Relaxed point defects in CaSrCd4 (Imm2)

Each is one defect in a periodic cell, named by the atoms that it adds and removes. Nearby atoms may have rearranged, and its site needn't be the most stable one. Unless it was free, the lattice is the bulk crystal's, which may come from another functional.

One Sr vacancy (Ca8Cd32Sr7), relaxed in r2SCAN:
47
Lattice="0 -7.8764 -8.3842 10.0356 7.8764 0 20.0712 15.7529 16.7684" pbc="T T T"
Cd 7.532 -1.544 -6.649
Cd 10.036 1.701 -5.296
Cd 5.042 -1.541 -5.192
Ca 12.546 3.938 -4.188
Sr 7.553 0.003 -3.421
Cd 10.036 2.401 -2.462
Cd 10.036 5.475 -2.462
Cd 15.066 5.475 -2.428
Cd 7.531 2.392 -1.026
Cd 12.541 2.392 -1.026
Cd 12.541 5.485 -1.026
Ca 15.053 7.876 0.043
Sr 5.045 3.938 0.78
Sr 10.036 3.938 0.754
Sr 15.026 3.938 0.78
Cd 12.539 6.333 1.735
Cd 17.568 9.42 1.735
Cd 17.533 6.342 1.759
Cd 12.574 9.411 1.759
Cd 10.036 6.321 3.146
Cd 20.071 9.432 3.146
Cd 15.03 6.336 3.192
Cd 15.077 9.417 3.192
Ca 17.554 11.815 4.234
Ca 22.588 11.815 4.234
Sr 12.519 7.88 4.964
Sr 17.588 7.873 4.964
Cd 20.071 10.308 5.929
Cd 20.071 13.321 5.929
Cd 15.066 10.277 5.957
Cd 25.077 13.352 5.957
Cd 17.626 10.303 7.407
Cd 22.516 10.303 7.407
Cd 17.626 13.326 7.407
Cd 22.516 13.326 7.407
Ca 20.071 7.968 8.425
Ca 20.071 15.661 8.425
Ca 25.089 15.753 8.427
Cd 22.61 14.219 10.144
Cd 22.574 17.297 10.12
Cd 27.568 17.287 10.144
Cd 20.071 14.052 11.472
Cd 25.065 17.294 11.577
Ca 27.597 19.691 12.58
Sr 22.554 15.75 13.348
Cd 25.077 18.154 14.341
Cd 27.602 21.238 15.742

One Ca vacancy (Ca7Cd32Sr8), relaxed in r2SCAN:
47
Lattice="0 -7.8764 -8.3842 10.0356 7.8764 0 20.0712 15.7529 16.7684" pbc="T T T"
Cd 7.533 -1.516 -6.683
Cd 4.996 -1.528 -5.212
Cd 10.036 1.5 -5.219
Ca 12.541 3.931 -4.175
Sr 7.513 0 -3.45
Cd 15.09 5.463 -2.464
Cd 10.036 2.34 -2.434
Cd 10.036 5.421 -2.439
Cd 7.54 2.348 -1.004
Cd 12.531 2.348 -1.004
Cd 12.589 5.394 -1.047
Ca 15.106 7.876 0.022
Sr 5.018 3.938 0.785
Sr 10.036 4.004 0.775
Cd 12.538 6.361 1.702
Cd 12.538 9.392 1.702
Cd 17.581 6.334 1.764
Cd 17.581 9.419 1.764
Cd 15.075 6.348 3.172
Cd 10.036 6.377 3.165
Cd 15.075 9.405 3.172
Cd 20.071 9.425 3.191
Ca 17.566 11.822 4.21
Ca 22.576 11.822 4.21
Sr 12.559 7.876 4.934
Sr 17.595 7.876 5.044
Cd 15.017 10.289 5.92
Cd 20.071 10.332 5.945
Cd 25.053 13.34 5.92
Cd 20.071 13.412 5.95
Cd 17.518 10.359 7.337
Cd 22.625 10.359 7.337
Cd 17.576 13.405 7.38
Cd 22.567 13.405 7.38
Ca 20.071 15.753 8.438
Ca 25.036 15.753 8.406
Sr 20.071 11.749 9.159
Sr 15.053 11.815 9.169
Cd 22.562 14.211 10.148
Cd 22.562 17.295 10.148
Cd 27.605 17.269 10.086
Cd 20.071 14.205 11.575
Cd 25.067 17.281 11.557
Ca 27.602 19.684 12.594
Sr 22.547 15.753 13.428
Cd 25.125 18.166 14.305
Cd 27.554 21.147 15.721

One Cd vacancy (Ca8Cd31Sr8), relaxed in r2SCAN:
47
Lattice="0 -7.8764 -8.3842 10.0356 7.8764 0 20.0712 15.7529 16.7684" pbc="T T T"
Sr 5.012 -3.907 -7.59
Cd 7.528 -1.509 -6.654
Cd 5.037 -1.484 -5.205
Ca 2.603 -3.87 -4.119
Sr 7.63 0.05 -3.468
Cd 10.036 2.495 -2.498
Cd 10.036 5.501 -2.461
Cd 15.091 5.537 -2.44
Cd 7.523 2.393 -1.035
Cd 12.548 2.393 -1.035
Cd 12.56 5.491 -1.022
Ca 10.036 7.856 0.027
Ca 15.087 7.87 0.034
Sr 10.036 3.941 0.75
Sr 15.059 3.97 0.794
Cd 12.543 6.367 1.731
Cd 17.569 6.339 1.769
Cd 12.529 9.402 1.78
Cd 17.554 9.448 1.751
Cd 10.036 6.239 3.142
Cd 15.035 6.393 3.179
Cd 15.04 9.452 3.216
Cd 20.071 9.475 3.202
Ca 7.519 3.986 4.232
Ca 12.553 3.986 4.232
Sr 12.442 7.926 4.916
Sr 17.564 7.911 4.983
Cd 20.071 13.371 5.95
Cd 25.052 13.413 5.944
Cd 15.078 10.296 5.982
Cd 20.071 10.32 5.973
Cd 17.586 10.292 7.41
Cd 22.557 10.292 7.41
Cd 17.59 13.384 7.381
Cd 22.552 13.384 7.381
Ca 20.071 15.738 8.424
Ca 25.055 15.747 8.419
Sr 20.071 11.747 9.298
Cd 22.588 17.324 10.135
Cd 22.574 14.216 10.153
Cd 27.613 17.278 10.165
Cd 20.071 14.236 11.571
Cd 25.103 17.328 11.6
Ca 17.468 11.883 12.65
Sr 22.579 15.788 13.367
Cd 25.064 18.173 14.366
Cd 27.583 21.244 15.746
